Relaxed structures from a DFT study of these cases:
- an O vacancy with added 2 Cl near the interface of amorphous Al2O3 on amorphous InGaZnO4
- an O vacancy near the interface of amorphous Al2O3 on amorphous InGaZnO4

They can include metastable forms and reference structures, such as a clean host or a free molecule. Learned potentials proposed many of the starting structures, and made any amorphous part.

A periodic cell (Al52Cl2Ga20In20O157Zn20, charge +2), relaxed in HSE06:
271
Lattice="11 0 0 0 11 0 0 0 25.6374" pbc="T T T"
O 0.244 9.893 0.212
Ga 8.284 3.698 0.282
O 5.516 7.122 0.341
O 7.534 9.436 0.261
In 2.563 3.901 0.43
Zn 6.94 0.234 0.684
Zn 3.57 0.526 0.653
Ga 5.654 5.287 0.952
O 8.892 5.301 1.019
In 9.388 9.069 1.026
O 5.913 3.259 1.127
In 3.488 7.445 1.073
O 1.345 7.695 1.138
In 10.891 6.109 1.151
O 3.81 5.317 1.318
O 3.101 2.205 1.617
O 9.102 2.638 1.581
Zn 0.001 2.871 1.613
O 3.287 9.836 1.598
O 0.419 0.941 1.705
Zn 1.418 9.652 1.812
O 0.846 4.486 2.189
O 5.781 0.323 2.327
O 8.72 10.624 2.372
Ga 5.733 2.149 2.515
O 9.598 7.525 2.491
O 6.316 5.644 2.726
Zn 8.366 5.809 2.862
Ga 10.293 0.309 2.991
O 4.224 7.694 3.014
Ga 2.802 2.04 3.403
O 0.308 9.73 3.449
Zn 8.818 2.874 3.459
In 4.18 9.895 3.464
O 0.987 6.712 3.74
O 7.091 2.144 3.779
O 4.545 2.72 3.837
Zn 4.843 4.739 3.767
Ga 10.674 7.977 3.933
Ga 1.23 4.867 3.976
In 7.283 10.95 4.038
O 2.889 0.415 4.211
O 9.291 4.574 4.171
Zn 2.826 7.097 4.23
In 5.968 7.355 4.165
O 1.561 2.995 4.304
O 10.039 1.444 4.407
O 5.944 9.41 4.374
O 3.104 5.157 4.547
O 7.82 6.889 4.902
O 2.843 8.866 5.018
Zn 1.507 10.245 4.959
O 6.084 4.345 5.348
O 8.65 10.027 5.337
Ga 5.739 2.507 5.398
Zn 0.13 2.847 5.622
O 10.511 8.09 5.73
In 8.225 5.003 5.849
O 6.573 0.962 5.884
O 0.762 4.866 5.922
O 4.878 6.877 5.909
In 9.688 0.452 6.34
In 2.73 4.063 6.37
In 8.517 8.217 6.439
O 4.228 2.442 6.599
Zn 0.134 6.51 6.706
O 0.703 10.714 6.657
In 3.74 8.314 6.786
Zn 2.846 0.976 6.982
O 9.83 2.439 7.02
Zn 5.505 5.328 6.985
O 1.554 2.463 7.108
O 4.129 10.414 7.218
O 9.193 6.318 7.341
O 7.446 4.138 7.539
O 1.634 7.681 7.536
O 6.898 8.863 7.604
In 6.295 10.855 7.559
Ga 0.763 9.296 7.826
O 8.398 0.329 8.041
O 3.931 4.572 8.025
In 8.105 2.422 8.43
Ga 4.433 2.692 8.554
O 10.104 9.072 8.621
O 6.064 1.754 8.722
In 0.237 2.95 8.69
O 6.041 5.957 8.743
O 4.062 8.253 8.84
Zn 8.153 5.481 8.865
O 3.312 1.163 9.073
Ga 3.797 10.201 9.089
In 6.133 7.974 9.302
O 1.913 9.809 9.27
O 9.405 3.639 9.545
Zn 2.167 7.582 9.508
O 10.864 1.182 9.847
In 9.358 10.745 9.826
O 1.65 3.819 9.906
Ga 4.568 5.381 9.851
O 5.503 10.204 9.92
O 8.184 7.31 10.068
Ga 9.937 7.893 10.102
Zn 1.647 0.537 10.155
O 4.525 3.519 10.295
O 0.404 6.879 10.269
Zn 6.186 1.17 10.608
O 8.119 1.236 10.605
O 3.099 6.332 10.659
Ga 2.889 3.048 11.117
O 5.547 6.681 11.06
O 9.816 9.335 11.318
In 9.594 2.415 11.447
In 1.153 5.324 11.451
Cl 8.427 5.335 11.617
O 2.262 1.421 11.731
O 3.207 9.171 11.814
Zn 7.21 7.363 11.914
Ga 4.146 7.492 11.966
Zn 4.854 10.232 11.993
O 10.957 3.704 12.142
O 5.402 0.994 12.329
O 8.266 3.938 12.448
O 2.674 4.241 12.448
O 5.737 8.635 12.62
O 10.297 1.097 12.967
Ga 1.139 1.316 13.194
Ga 9.858 9.042 13.152
Cl 5.631 3.929 13.431
O 8.244 8.079 13.374
O 0.596 8.287 13.45
Ga 2.258 9.157 13.402
O 0.594 5.625 13.604
O 3.429 7.066 13.57
Zn 3.64 5.066 13.777
Al 0.099 3.987 13.87
Ga 6.164 1.266 13.954
O 1.68 10.804 14.04
O 7.779 2.138 14.178
Ga 6.701 8.789 14.202
Al 7.965 3.913 14.26
O 1.119 2.671 14.407
O 6.53 10.531 14.645
Al 0.656 6.963 14.665
O 9.64 9.981 14.678
O 9.639 3.886 14.881
In 9.442 1.044 14.975
O 7.523 5.499 15.051
O 3.132 9.146 15.093
O 5.778 7.636 15.42
Al 3.681 7.483 15.456
O 5.404 1.509 15.643
O 4.164 5.718 15.598
O 10.222 7.276 15.609
O 1.987 6.734 15.751
Al 2.07 10.422 15.809
O 3.106 3.485 15.92
Al 5.892 5.735 15.898
Al 8.687 6.512 16.075
Al 1.465 2.562 16.199
Al 9.875 9.013 16.151
Al 2.474 5.1 16.341
Al 6.363 0.171 16.42
O 2.312 1.036 16.391
O 8.207 8.259 16.405
O 8.179 0.243 16.521
O 10.648 1.926 16.529
Al 4.613 2.816 16.547
O 0.771 4.304 16.498
O 0.545 9.646 16.457
Al 9.982 3.659 16.745
O 5.862 4.095 16.733
O 5.581 9.721 17.025
Al 6.556 8.197 17.075
O 8.252 2.909 17.153
O 9.038 5.208 17.223
O 6.756 6.34 17.418
O 3.954 7.657 17.421
Al 7.389 4.37 17.599
O 2.765 10.143 17.693
Al 8.131 1.341 17.879
Al 4.208 9.281 18
O 4.21 2.08 18.075
O 2.636 5.258 18.073
O 6.47 0.897 18.231
O 1.579 2.566 18.206
Al 1.031 9.563 18.176
Al 2.663 1.066 18.253
O 10.34 3.511 18.608
Al 1.167 4.328 18.643
Al 2.838 6.901 18.588
O 10.229 9.086 18.607
O 1.437 7.94 18.704
Al 10.961 1.822 18.784
O 6.773 8.391 18.829
O 0.905 0.203 18.898
O 9.384 0.9 18.984
O 0.149 5.758 18.955
Al 7.26 6.705 19.226
O 7.536 4.693 19.336
Al 9.509 5.04 19.287
Al 5.181 1.478 19.448
O 8.98 6.812 19.421
Al 10.719 7.426 19.351
O 4.571 9.3 19.735
Al 9.491 10.283 19.696
O 3.45 0.73 19.933
Al 6.343 9.672 20.024
O 3.547 6.72 20.198
O 1.852 4.251 20.411
O 6.03 6.299 20.423
O 6.019 2.784 20.459
O 8.018 9.986 20.501
O 0.466 1.886 20.559
O 5.885 0.339 20.714
Al 0.926 0.169 20.784
Al 6.206 4.546 20.783
O 1.928 9.68 20.816
O 9.798 4.686 21.009
Al 3.627 10.23 20.99
O 0.084 7.434 21.087
Al 2.946 5.402 21.171
Al 4.947 7.471 21.239
O 10.386 10.382 21.166
Al 1.306 3.005 21.524
O 6.248 8.722 21.613
Al 6.691 1.633 21.744
O 4.396 4.494 21.686
Al 1.621 8.135 21.817
Al 0.076 5.746 21.872
O 3.565 8.469 22.06
O 8.3 2.344 22.237
O 1.849 6.287 22.24
Al 7.681 9.603 22.192
O 7.194 4.812 22.308
Al 8.879 4.185 22.431
O 2.679 2.405 22.512
O 1.031 0.372 22.585
O 0.485 3.992 22.688
O 3.936 10.973 22.691
Al 4.17 3.236 22.878
Al 10.62 10.204 22.932
O 7.103 0.107 23.022
O 5.613 2.227 23.096
O 5.076 6.71 23.057
O 9.095 9.048 23.076
O 9.782 5.888 23.151
Al 2.503 0.806 23.299
O 0.759 8.814 23.315
Al 6.511 5.813 23.595
Al 4.119 8.089 23.673
Al 5.412 10.968 23.692
Al 8.694 1.68 23.842
Al 9.264 7.412 23.79
O 10.008 0.529 24.198
O 9.324 3.505 24.213
O 7.531 7.176 24.15
O 5.354 9.246 24.261
Al 0.089 3.932 24.353
O 4.082 3.456 24.634
O 2.812 8.013 24.79
O 2.17 0.501 24.958
Al 5.736 2.661 24.987
O 6.565 4.634 24.964
Al 1.012 8.358 25.031
Al 6.527 8.26 25.145
O 5.225 0.841 25.244
O 7.508 1.977 25.156
O 0.99 5.136 25.241
O 0.635 2.571 25.335
O 10.237 7.626 25.256
Al 0.458 0.732 25.471

A periodic cell (Al52Cl2Ga20In20O157Zn20, charge +1, net moment 1 μB), relaxed in HSE06:
271
Lattice="11 0 0 0 11 0 0 0 25.6374" pbc="T T T"
O 7.576 9.463 0.204
O 0.26 9.906 0.229
Ga 8.302 3.743 0.294
In 2.58 3.936 0.482
O 5.677 7.193 0.626
Zn 6.978 0.242 0.678
Zn 3.572 0.525 0.673
Ga 5.686 5.306 1.029
In 9.397 9.056 1.026
O 8.976 5.313 1.067
In 3.556 7.489 1.071
O 1.377 7.704 1.136
O 5.856 3.231 1.157
In 10.942 6.129 1.156
O 3.838 5.368 1.307
O 3.088 2.196 1.628
O 9.085 2.658 1.591
Zn 10.987 2.884 1.614
O 3.309 9.83 1.62
O 0.411 0.957 1.714
Zn 1.438 9.632 1.824
O 0.899 4.474 2.171
O 5.81 0.279 2.324
O 8.741 10.597 2.386
Ga 5.75 2.102 2.53
O 9.619 7.534 2.518
O 6.363 5.571 2.814
Zn 8.423 5.796 2.904
Ga 10.316 0.284 2.997
O 4.236 7.685 3.054
Ga 2.819 1.999 3.411
Zn 8.807 2.853 3.477
O 0.337 9.715 3.463
In 4.201 9.854 3.499
O 1.006 6.694 3.734
O 7.104 2.082 3.8
O 4.564 2.662 3.856
Zn 4.91 4.677 3.858
Ga 1.273 4.848 3.963
Ga 10.696 7.965 3.962
In 7.317 10.892 4.057
O 2.898 0.372 4.221
O 9.309 4.534 4.212
In 6 7.32 4.186
O 1.577 2.969 4.292
Zn 2.85 7.07 4.256
O 10.04 1.416 4.403
O 5.971 9.372 4.398
O 3.139 5.122 4.527
O 7.854 6.87 4.964
Zn 1.532 10.188 4.986
O 2.874 8.821 5.083
Ga 5.758 2.412 5.42
O 6.123 4.247 5.418
O 8.683 9.958 5.362
Zn 0.11 2.844 5.581
O 10.579 8.068 5.766
O 6.615 0.88 5.913
O 0.8 4.825 5.896
In 8.255 4.984 5.901
O 4.918 6.816 5.926
In 9.699 0.426 6.333
In 2.755 3.974 6.318
In 8.58 8.172 6.527
O 4.226 2.327 6.561
Zn 0.201 6.457 6.718
O 0.704 10.663 6.669
In 3.79 8.23 6.852
Zn 2.861 0.893 6.956
O 1.552 2.382 7.049
O 9.806 2.428 6.969
Zn 5.524 5.267 7.05
O 4.168 10.347 7.218
O 9.296 6.266 7.363
O 7.469 4.205 7.626
O 1.69 7.612 7.571
In 6.329 10.793 7.619
O 7.005 8.814 7.774
Ga 0.772 9.212 7.801
O 8.432 0.324 8.04
O 3.913 4.459 7.968
In 8.113 2.423 8.406
Ga 4.42 2.657 8.527
In 0.298 2.868 8.637
O 10.105 8.976 8.608
O 6.077 1.752 8.678
O 5.892 5.986 8.79
O 4.115 8.254 8.923
Zn 8.383 5.349 8.98
O 3.296 1.127 9.054
Ga 3.817 10.178 9.084
O 1.915 9.765 9.236
O 9.536 3.624 9.458
In 6.203 7.912 9.472
Zn 2.228 7.59 9.574
O 10.877 1.141 9.822
In 9.398 10.684 9.801
O 1.615 3.779 9.931
O 5.514 10.258 9.916
Ga 4.626 5.343 9.981
Zn 1.643 0.47 10.141
O 8.286 7.009 10.129
Ga 9.949 7.796 10.101
O 4.451 3.477 10.28
O 0.466 6.86 10.298
O 8.153 1.096 10.624
Zn 6.221 1.202 10.581
O 3.177 6.333 10.729
Cl 7.191 3.846 11.002
Ga 2.863 2.995 11.107
O 5.662 6.588 11.235
O 9.81 9.257 11.285
In 9.486 2.47 11.382
In 1.119 5.267 11.442
O 2.22 1.38 11.725
O 3.096 9.184 11.765
Zn 7.511 6.616 11.989
Ga 4.199 7.54 11.981
Zn 4.696 10.353 11.954
O 10.783 3.76 12.161
O 5.304 1.107 12.26
O 2.622 4.181 12.449
O 5.56 8.765 12.533
O 8.317 5 12.674
O 10.225 1.134 12.922
Ga 9.761 8.991 13.111
Ga 1.059 1.324 13.155
O 8.165 7.99 13.272
Ga 2.179 9.154 13.357
O 0.517 8.277 13.465
Cl 5.542 3.948 13.614
O 0.643 5.598 13.632
O 3.384 7.11 13.561
Zn 3.544 5.141 13.717
Ga 6.168 1.392 13.816
Al 0.009 4.008 13.883
O 7.787 2.285 13.984
Ga 6.618 8.753 13.995
O 1.581 10.804 14.004
Al 7.938 4.099 14.17
O 1.041 2.68 14.373
O 6.549 10.555 14.427
O 9.539 9.984 14.621
Al 0.618 6.955 14.666
In 9.373 1.089 14.902
O 9.565 3.935 14.918
O 3.07 9.18 15.056
O 7.46 5.542 15.168
Al 3.64 7.523 15.418
O 5.754 7.684 15.369
O 5.439 1.537 15.564
O 4.111 5.755 15.582
O 10.175 7.258 15.604
O 1.945 6.773 15.768
Al 2.003 10.45 15.752
O 3.071 3.487 15.898
Al 5.83 5.778 15.938
Al 6.328 0.093 16.122
Al 8.64 6.529 16.139
Al 9.843 9.009 16.071
Al 1.405 2.584 16.159
O 2.263 1.059 16.34
Al 2.435 5.107 16.296
O 8.207 8.29 16.43
O 0.478 9.688 16.423
O 8.042 0.337 16.461
O 10.576 1.946 16.48
Al 4.603 2.835 16.483
O 0.724 4.318 16.471
Al 9.909 3.651 16.763
O 5.785 4.147 16.801
O 5.538 9.774 16.925
Al 6.54 8.253 17.034
O 8.139 2.887 17.291
O 8.975 5.204 17.279
O 3.924 7.717 17.368
O 6.692 6.426 17.451
Al 7.319 4.386 17.659
O 2.729 10.191 17.661
Al 8.02 1.279 17.938
Al 4.178 9.34 17.937
O 4.287 2.004 17.988
O 2.595 5.276 18.024
Al 0.969 9.617 18.139
Al 2.646 1.095 18.194
O 1.565 2.588 18.168
Al 2.752 6.941 18.466
O 6.506 0.611 18.605
O 10.332 3.535 18.606
Al 1.134 4.36 18.62
O 1.389 8.003 18.648
O 10.201 9.133 18.632
Al 10.953 1.847 18.801
O 6.77 8.52 18.798
O 0.906 0.229 18.9
O 9.395 0.908 18.927
O 0.118 5.804 18.922
Al 7.231 6.81 19.239
Al 9.478 5.09 19.279
Al 10.703 7.477 19.349
O 7.479 4.779 19.379
O 8.957 6.872 19.428
Al 5.131 1.544 19.501
O 4.566 9.366 19.69
Al 9.51 10.339 19.724
O 3.384 0.871 19.907
Al 6.396 9.983 19.852
O 3.489 6.8 20.051
O 1.856 4.304 20.381
O 5.968 6.414 20.419
O 6.01 2.826 20.473
O 8.009 10.223 20.543
O 0.493 1.92 20.555
Al 0.992 0.201 20.795
Al 6.167 4.64 20.818
Al 4.876 7.788 20.828
O 5.622 0.382 20.882
O 2.077 9.77 20.888
O 9.799 4.724 20.991
Al 3.764 10.467 20.994
Al 2.962 5.494 21.104
O 0.133 7.482 21.065
O 10.461 10.377 21.15
Al 1.337 3.053 21.513
O 6.231 8.821 21.497
O 4.389 4.574 21.653
Al 6.626 1.685 21.829
Al 1.684 8.186 21.818
Al 0.096 5.786 21.86
O 3.638 8.328 22.055
O 1.866 6.314 22.215
Al 7.625 9.65 22.171
O 8.282 2.36 22.256
O 7.202 4.862 22.323
Al 8.885 4.215 22.419
O 2.71 2.464 22.52
O 1.024 0.448 22.601
O 0.485 4.019 22.674
O 3.902 10.978 22.772
Al 4.163 3.37 22.925
Al 10.626 10.238 22.927
O 7.023 0.132 23.035
O 9.075 9.082 23.022
O 5.626 2.401 23.135
O 9.802 5.935 23.125
Al 2.494 0.87 23.337
O 0.776 8.852 23.308
O 5.044 6.483 23.577
Al 6.583 5.776 23.709
Al 4.152 7.943 23.668
Al 5.379 10.859 23.75
Al 9.286 7.46 23.772
Al 8.708 1.723 23.867
O 9.999 0.538 24.202
O 9.33 3.54 24.208
O 7.586 7.171 24.194
Al 0.108 3.945 24.348
O 5.364 9.156 24.263
O 4.075 3.484 24.687
O 2.834 8.053 24.794
O 2.163 0.53 24.987
Al 5.725 2.647 25.019
Al 1.043 8.385 25.029
O 6.692 4.622 25.09
O 5.218 0.824 25.238
O 7.514 1.97 25.176
O 1.012 5.144 25.235
O 10.269 7.652 25.238
Al 6.551 8.223 25.186
O 0.605 2.577 25.335
Al 0.452 0.743 25.489

A periodic cell (Al52Cl2Ga20In20O157Zn20, charge +1, net moment 1 μB), relaxed in HSE06:
271
Lattice="11 0 0 0 11 0 0 0 25.6374" pbc="T T T"
O 7.575 9.469 0.205
O 0.265 9.911 0.219
Ga 8.309 3.757 0.288
In 2.588 3.95 0.473
O 5.689 7.197 0.631
Zn 6.969 0.245 0.681
Zn 3.569 0.538 0.672
Ga 5.687 5.313 1.043
In 9.401 9.074 1.017
O 8.982 5.325 1.073
In 3.574 7.512 1.064
O 1.39 7.714 1.131
O 5.846 3.241 1.157
In 10.949 6.14 1.156
O 3.836 5.39 1.295
O 3.082 2.21 1.629
O 9.087 2.678 1.594
Zn 10.99 2.894 1.6
O 3.314 9.833 1.614
O 0.406 0.964 1.707
Zn 1.439 9.648 1.817
O 0.906 4.478 2.175
O 5.797 0.293 2.333
O 8.742 10.614 2.391
Ga 5.755 2.12 2.534
O 9.609 7.555 2.511
O 6.364 5.588 2.835
Zn 8.42 5.82 2.906
Ga 10.313 0.309 3.002
O 4.258 7.708 3.065
Ga 2.824 2.021 3.413
Zn 8.803 2.889 3.476
O 0.337 9.736 3.458
In 4.212 9.885 3.492
O 0.991 6.717 3.701
O 7.112 2.092 3.793
O 4.568 2.691 3.858
Zn 4.942 4.703 3.911
Ga 10.685 7.992 3.948
Ga 1.305 4.881 3.951
In 7.316 10.916 4.062
O 2.882 0.384 4.201
O 9.283 4.562 4.242
Zn 2.818 7.12 4.207
In 5.989 7.342 4.243
O 1.626 3.014 4.331
O 10.068 1.464 4.402
O 5.967 9.402 4.427
O 3.164 5.195 4.532
O 7.865 6.918 4.968
Zn 1.521 10.204 4.989
O 2.871 8.836 5.08
Ga 5.729 2.438 5.435
O 8.703 10.024 5.372
O 6.13 4.256 5.474
Zn 0.084 2.938 5.572
O 10.586 8.105 5.753
O 6.62 0.926 5.92
O 0.813 4.88 5.877
In 8.205 5.029 5.917
O 5.022 6.854 6.067
In 9.682 0.521 6.34
In 2.763 4.002 6.3
O 4.179 2.317 6.547
In 8.597 8.227 6.518
Zn 0.199 6.495 6.708
O 0.692 10.711 6.674
O 9.725 2.557 6.938
In 3.783 8.264 6.852
Zn 2.789 0.926 6.953
O 1.496 2.444 7.063
O 4.138 10.386 7.195
Zn 5.557 5.355 7.281
O 9.306 6.311 7.371
O 1.67 7.662 7.568
In 6.311 10.861 7.626
O 7.385 4.399 7.722
O 7.028 8.884 7.753
Ga 0.74 9.258 7.814
O 3.925 4.47 7.938
O 8.421 0.432 8.052
In 8.067 2.541 8.383
Ga 4.372 2.701 8.519
In 0.264 2.944 8.65
O 10.066 9.008 8.616
O 6.058 1.838 8.665
O 4.088 8.328 8.933
O 3.261 1.153 9.04
Zn 8.458 5.442 9.021
O 5.803 6.122 9.145
Ga 3.776 10.233 9.055
O 1.873 9.802 9.253
O 9.495 3.686 9.474
Zn 2.199 7.595 9.536
In 6.193 8.111 9.472
O 10.848 1.198 9.812
O 5.542 10.309 9.815
In 9.374 10.724 9.799
O 1.582 3.849 9.944
Zn 1.609 0.509 10.146
Ga 9.901 7.834 10.133
O 8.213 7.052 10.196
O 4.391 3.453 10.304
Ga 4.656 5.311 10.328
O 0.41 6.87 10.283
Zn 6.228 1.377 10.588
O 8.141 1.08 10.697
O 3.156 6.44 10.742
Cl 7.129 3.776 11.002
Ga 2.789 3.036 11.136
O 9.802 9.294 11.295
In 9.493 2.446 11.412
In 1.08 5.318 11.48
O 2.195 1.408 11.727
O 3.179 9.261 11.801
O 5.402 6.069 11.923
Zn 4.816 10.318 11.86
Zn 7.388 6.488 12.035
Ga 4.168 7.56 11.968
O 5.322 1.069 12.232
O 10.828 3.711 12.163
O 5.761 8.63 12.168
O 2.666 4.292 12.438
O 8.322 4.883 12.651
O 10.247 1.097 12.933
Ga 9.774 8.952 13.11
Ga 1.071 1.291 13.177
O 8.196 7.898 13.253
Ga 2.234 9.128 13.389
Zn 3.837 5.286 13.49
O 0.54 8.271 13.458
O 0.565 5.599 13.612
O 3.313 7.257 13.563
Cl 5.553 3.737 13.738
Ga 6.172 1.352 13.795
Al 0.023 3.979 13.892
Ga 6.622 8.665 13.864
O 7.821 2.195 13.976
O 1.597 10.777 14.019
Al 7.937 4.016 14.174
O 6.481 10.449 14.33
O 1.077 2.665 14.372
O 9.53 9.934 14.621
Al 0.633 6.944 14.656
In 9.4 1.036 14.905
O 9.568 3.879 14.91
O 7.462 5.496 15.132
O 3.107 9.198 15.113
O 5.77 7.67 15.289
Al 3.641 7.519 15.421
O 4.14 5.738 15.47
O 5.444 1.447 15.555
O 10.195 7.225 15.605
O 1.963 6.743 15.751
Al 2.007 10.434 15.767
O 3.097 3.439 15.92
Al 5.84 5.737 15.916
Al 6.322 10.992 16.035
Al 8.651 6.487 16.106
Al 9.852 8.969 16.076
Al 1.433 2.561 16.16
Al 2.476 5.069 16.231
O 8.014 0.272 16.425
O 2.275 1.033 16.355
O 0.736 4.287 16.443
O 8.221 8.242 16.424
O 0.481 9.666 16.427
O 10.591 1.907 16.473
Al 4.623 2.772 16.472
Al 9.916 3.609 16.748
O 5.785 4.111 16.794
O 5.545 9.724 16.908
Al 6.553 8.22 17.008
O 8.134 2.828 17.27
O 8.964 5.158 17.252
O 3.941 7.679 17.348
O 6.675 6.405 17.419
Al 7.322 4.328 17.649
O 2.735 10.164 17.685
Al 8.002 1.214 17.909
Al 4.186 9.306 17.927
O 4.307 1.958 17.989
O 2.611 5.25 17.973
Al 0.978 9.592 18.145
Al 2.656 1.07 18.203
O 1.569 2.565 18.166
Al 2.756 6.906 18.441
O 6.515 0.559 18.636
O 10.329 3.506 18.586
Al 1.151 4.339 18.584
O 1.395 7.969 18.63
O 10.208 9.104 18.629
Al 10.951 1.819 18.788
O 6.777 8.492 18.78
O 0.906 0.208 18.899
O 9.393 0.868 18.893
O 0.124 5.773 18.899
Al 7.232 6.782 19.213
Al 9.484 5.059 19.263
Al 10.706 7.445 19.33
O 7.479 4.748 19.361
O 8.961 6.837 19.398
Al 5.137 1.508 19.509
O 4.575 9.342 19.68
Al 9.514 10.313 19.718
Al 6.407 9.962 19.839
O 3.383 0.851 19.92
O 3.495 6.777 20.029
O 1.865 4.29 20.36
O 5.973 6.389 20.4
O 0.488 1.905 20.547
O 6.012 2.802 20.474
O 8.016 10.195 20.542
Al 0.997 0.187 20.79
Al 6.168 4.619 20.809
Al 4.886 7.767 20.809
O 5.62 0.353 20.897
O 2.075 9.748 20.88
O 9.798 4.708 20.982
O 0.132 7.461 21.048
Al 3.769 10.436 20.997
Al 2.966 5.479 21.088
O 10.465 10.365 21.145
Al 1.34 3.042 21.495
O 6.239 8.793 21.492
O 4.393 4.563 21.646
Al 6.627 1.665 21.83
Al 0.097 5.772 21.849
Al 1.681 8.169 21.805
O 3.647 8.317 22.037
O 1.871 6.303 22.199
Al 7.623 9.633 22.169
O 8.281 2.35 22.256
O 7.201 4.853 22.317
Al 8.883 4.202 22.41
O 2.711 2.455 22.511
O 1.028 0.432 22.597
O 0.494 4.013 22.662
O 3.899 10.96 22.778
Al 4.165 3.358 22.918
Al 10.627 10.229 22.921
O 7.029 0.121 23.037
O 9.078 9.076 23.023
O 5.626 2.386 23.136
O 9.81 5.928 23.12
Al 2.495 0.863 23.331
O 0.774 8.836 23.298
O 5.049 6.481 23.578
Al 6.588 5.772 23.705
Al 4.16 7.942 23.654
Al 5.381 10.858 23.75
Al 9.296 7.453 23.769
Al 8.706 1.718 23.869
O 10 0.537 24.199
O 9.331 3.541 24.202
O 7.595 7.166 24.193
Al 0.11 3.951 24.336
O 5.373 9.152 24.258
O 4.077 3.483 24.679
O 2.843 8.06 24.783
O 2.164 0.539 24.984
Al 5.728 2.65 25.019
Al 1.051 8.386 25.022
O 6.699 4.625 25.094
O 5.22 0.823 25.241
O 7.515 1.973 25.18
O 1.011 5.147 25.233
O 10.275 7.654 25.238
Al 6.561 8.222 25.183
O 0.602 2.582 25.326
Al 0.451 0.75 25.48
